Relaxed structures: amorphous Si72Y28 oxynitride with 48% N

A learned potential made each cell by melting and quenching, and DFT then relaxed it at 0 K.

A cell of the glass, with its volume free (N30O33Si30Y12), relaxed in r2SCAN+rVV10:
105
Lattice="11.0819 0 0 0 11.0819 0 0 0 11.0819" pbc="T T T"
O 5.274 9.6 0.011
O 1.122 7.052 0.056
Si 8.671 1.183 0.24
Si 7.628 5.654 0.168
Si 3.762 8.849 0.201
O 9.892 0.024 0.324
N 7.136 0.414 0.392
Si 0.464 0.297 0.454
N 4.166 7.216 0.541
Si 6.996 9.793 0.554
Y 1.824 5.047 0.734
O 0.96 9.987 1.006
Si 2.666 1.955 1.15
N 9.792 7.964 1.075
N 3.707 0.688 1.446
N 0.952 1.66 1.402
N 9.19 2.26 1.455
N 11.05 4.464 1.746
Y 5.88 2.014 1.816
O 2.974 3.41 1.817
N 7.75 6.116 1.796
Si 10.817 2.794 1.909
N 3.227 9.088 1.879
Y 0.716 8.228 2.049
N 7.374 8.839 1.975
Si 3.795 7.464 2.226
Si 8.626 7.579 2.198
O 5.819 4.227 2.497
O 2.576 6.43 2.579
O 5.478 10.393 2.564
Si 3.832 10.575 2.67
Si 7.101 5.055 3.016
Si 8.701 2.355 3.124
Si 6.234 9.096 3.225
N 7.454 1.314 3.411
O 8.322 3.986 3.445
N 5.033 7.766 3.378
O 4.673 2.083 3.583
N 10.331 2.514 3.637
N 9.545 7.25 3.645
Y 3.503 3.919 3.915
Y 10.478 4.948 3.86
O 1.367 3.703 4.257
O 0.724 8.784 4.33
N 6.87 5.954 4.431
N 3.677 10.764 4.439
Si 7.287 0.226 4.674
O 1.189 0.936 4.715
Si 0.539 2.364 4.737
Si 5.381 6.702 4.658
N 6.882 9.588 4.707
Si 4.416 1.214 4.9
Si 10.552 7.88 4.875
O 4.235 5.627 5.073
O 8.762 0.348 5.4
O 5.912 0.735 5.581
O 9.53 8.865 5.74
Y 1.714 10.257 5.685
N 3.644 2.402 5.839
N 10.868 6.556 5.859
Y 7.918 7.198 5.909
O 5.628 7.516 6.075
O 0.054 2.853 6.24
Y 5.187 9.742 6.421
Si 9.409 10.358 6.417
O 1.889 5 6.821
O 10.92 10.714 6.93
O 3.206 8.957 7.039
Y 4.911 5.299 7.192
Si 0.853 3.784 7.305
Si 0.631 6.124 7.286
Si 3.61 2.238 7.483
O 7.198 5.545 7.605
N 8.447 10.301 7.757
O 3.867 0.721 7.989
O 1.847 2.588 8.066
N 10.857 4.832 8.089
O 7.432 7.913 8.092
N 1.391 7.346 8.292
N 4.415 3.441 8.355
Si 3.029 8.004 8.357
O 5.91 10.046 8.543
N 4.207 6.838 8.71
Si 7.412 9.46 8.708
Si 7.41 6.477 8.916
Y 10.111 10.98 9.075
Si 1.551 2.2 9.721
O 10.642 8.698 9.725
O 9.065 1.807 9.832
N 0.911 0.687 9.922
Y 9.743 4.01 9.927
Si 1.108 8.03 9.853
N 2.686 8.903 9.884
Y 4.882 0.484 9.991
Si 4.319 3.349 10.032
N 8.789 6.452 10.027
N 6.333 6.17 10.206
O 0.776 3.514 10.281
Si 4.658 6.317 10.274
N 7.977 9.164 10.312
N 3.048 2.27 10.503
O 3.967 4.838 10.637
Si 9.32 8.047 10.584
O 5.539 2.538 10.709
O 7.893 4.116 11.015

A cell of the glass, with its volume free (N30O33Si30Y12), relaxed in r2SCAN+rVV10:
105
Lattice="10.8869 0 0 0 10.8869 0 0 0 10.8869" pbc="T T T"
Si 6.623 4.961 0.154
O 9.759 2.857 0.336
Y 10.51 4.91 0.293
O 7.501 8.587 0.301
O 2.905 10.221 0.328
N 5.729 10.885 0.397
N 8.198 5.468 0.488
Si 1.715 8.884 0.845
Y 7.305 1.661 0.985
Y 3.117 4.816 1.048
Si 6.193 9.244 0.982
Y 9.354 9.643 1.16
Si 4.226 10.71 1.229
O 5.502 5.627 1.271
O 10.024 6.999 1.579
N 2.377 7.511 1.593
N 4.719 9.177 1.916
N 0.655 9.689 1.883
O 1.017 4.624 1.995
Si 8.712 6.112 1.996
O 3.344 0.926 2.062
O 8.782 0.619 2.291
O 7.043 9.481 2.541
O 3.799 3.525 2.582
Si 3.6 8.084 2.618
Si 5.908 5.984 2.844
N 7.393 6.87 2.808
N 10.862 2.264 3.007
N 9.348 4.793 2.973
Si 0.052 3.929 3.149
Si 3.984 2.056 3.163
N 5.53 1.353 3.305
Si 9.382 1.609 3.415
O 6.442 4.557 3.411
Y 0.465 7.89 3.372
Y 1.324 0.373 3.49
N 4.473 6.769 3.479
O 9.316 8.697 3.45
Si 7.751 8.359 3.604
N 3.057 9.223 3.74
N 8.015 2.583 3.848
Si 8.002 4.29 3.991
Y 5.385 9.964 4.213
O 2.988 1.709 4.44
Si 6.584 1.855 4.521
O 1.97 6.308 4.5
O 0.559 4.209 4.692
O 9.797 0.709 4.75
O 7.179 0.329 5.033
Si 3.579 6.514 4.971
N 6.945 8.47 5.076
N 1.02 9.47 5.255
O 10.346 6.477 5.4
Si 2.724 9.229 5.385
N 7.958 4.986 5.492
Si 0.857 5.567 5.512
Si 8.631 0.356 5.858
N 5.797 2.525 5.879
O 4.198 5.363 5.891
O 3.369 7.818 5.943
O 3.805 10.352 5.987
Si 9.086 5.851 6.357
N 9.111 9.701 6.414
Y 3.71 1.585 6.591
Si 7.743 8.572 6.597
Si 10.828 9.626 6.568
N 8.289 1.719 6.834
Y 6.207 5.356 6.926
N 1.349 5.588 7.075
O 0.374 0.222 7.16
N 8.201 7.022 7.24
Si 6.67 2.237 7.306
N 9.789 4.62 7.442
Si 9.001 3.106 7.646
O 0.344 8.509 7.658
N 1.977 2.417 7.76
O 6.826 9.267 7.759
O 7.439 3.599 8.022
O 4.824 6.989 8.046
Si 0.608 1.485 8.085
Y 3.224 5.396 8.1
O 4.908 4.045 8.257
Si 0.299 5.202 8.34
N 5.597 1.575 8.477
N 10.078 2.251 8.633
O 3.156 10.731 8.651
Y 5.335 10.218 8.905
Si 0.107 8.147 9.223
Si 2.085 2.84 9.429
N 10.618 6.487 9.356
Si 5.07 2.935 9.508
N 1.203 4.305 9.592
Y 8.293 7.235 9.59
Si 4.946 6.984 9.655
N 0.977 1.076 9.847
O 6.31 6.021 9.766
Si 2.049 10.514 9.772
O 9.693 8.866 9.873
N 1.399 8.926 10.03
Si 10.061 1.635 10.227
O 3.678 6.132 10.175
N 3.518 2.933 10.265
O 5.186 8.426 10.327
O 8.931 0.536 10.587
N 6.24 3.368 10.711

A cell of the glass, with its volume free (N29O31Si29Y11), relaxed in r2SCAN+rVV10:
100
Lattice="10.7509 0 0 0 10.7509 0 0 0 10.7509" pbc="T T T"
N 7.165 8.662 0.046
O 8.217 2.9 0.191
O 5.281 10.648 0.259
O 10.349 1.007 0.39
Y 9.261 9.754 0.442
N 4.079 6.052 0.49
Si 2.832 2.809 0.755
Y 0.493 6.478 0.755
O 5.718 3.034 1.332
Si 7.299 3.533 1.276
Y 6.157 6.799 1.279
O 3.507 1.481 1.43
O 1.321 2.687 1.4
Si 1.974 9.665 1.416
O 0.676 8.676 1.47
Si 4.443 0.135 1.632
O 7.396 5.105 1.578
Si 0.287 1.487 1.768
O 3.315 3.957 1.825
N 8.111 0.22 1.984
Si 3.441 5.637 1.968
O 1.305 0.233 2.246
N 3.516 9.543 2.174
O 10.435 5.088 2.431
N 1.985 6.245 2.517
O 8.293 7.308 2.667
N 5.473 0.735 2.897
Si 5.865 2.468 2.891
N 7.592 2.929 2.902
Si 8.589 1.517 3.036
Si 6.946 10.597 3.147
N 10.23 1.801 3.216
N 4.611 6.052 3.159
Y 8.566 5.236 3.515
Si 0.897 5.442 3.5
O 6.664 9.025 3.616
Y 2.746 2.52 3.682
Si 8.247 8.235 3.986
N 5.002 3.22 4.179
Y 4.155 8.361 4.18
O 1.402 4.103 4.32
N 9.285 9.479 4.304
N 7.651 0.861 4.427
Si 5.018 4.966 4.398
Y 0.65 10.31 4.404
O 0.138 6.471 4.55
O 6.551 5.5 4.664
N 1.912 1.337 5.267
N 8.358 7.118 5.342
N 2.387 9.117 5.305
Si 8.682 10.618 5.401
Y 0.132 2.683 5.76
O 4.242 5.28 5.821
N 9.54 4.754 5.891
Si 9.956 6.528 5.935
O 4.961 10.45 5.92
O 9.995 0.639 5.965
Si 6.818 6.59 5.957
N 5.712 7.872 6.039
Y 6.149 1.73 6.07
Si 1.681 8.222 6.521
O 2.185 6.675 6.623
N 10.722 8.148 6.553
N 7.535 10.252 6.61
O 7.941 2.7 6.704
Si 5.957 9.392 6.719
Y 3.003 0.267 6.776
Si 8.306 4.274 6.952
N 6.941 5.356 7.108
Si 3.336 5.668 7.123
O 4.372 1.956 7.561
N 2.775 4.21 7.767
O 10.035 6.357 7.874
O 2.246 9.121 7.92
O 0.553 2.613 8.064
Si 10.022 8.073 8.131
Si 7.75 9.9 8.273
O 4.086 6.43 8.361
N 8.344 8.296 8.359
N 6.023 9.768 8.449
Si 4.019 3.222 8.543
N 8.476 4.304 8.712
Si 6.715 4.996 8.771
Si 1.509 3.71 8.879
O 5.485 3.877 8.904
O 8.511 0.187 9.235
Si 9.723 5.391 9.264
Y 9.423 2.169 9.41
N 10.744 8.918 9.372
Si 1.631 8.911 9.465
N 2.85 2.932 9.837
N 0.438 4.68 9.764
N 6.569 6.279 9.786
Si 7.833 7.394 9.782
Si 3.789 6.94 9.891
O 2.158 7.393 9.915
O 4.493 8.377 10.117
Si 5.753 9.377 10.091
N 9.256 6.609 10.357
O 2.195 10.005 10.547
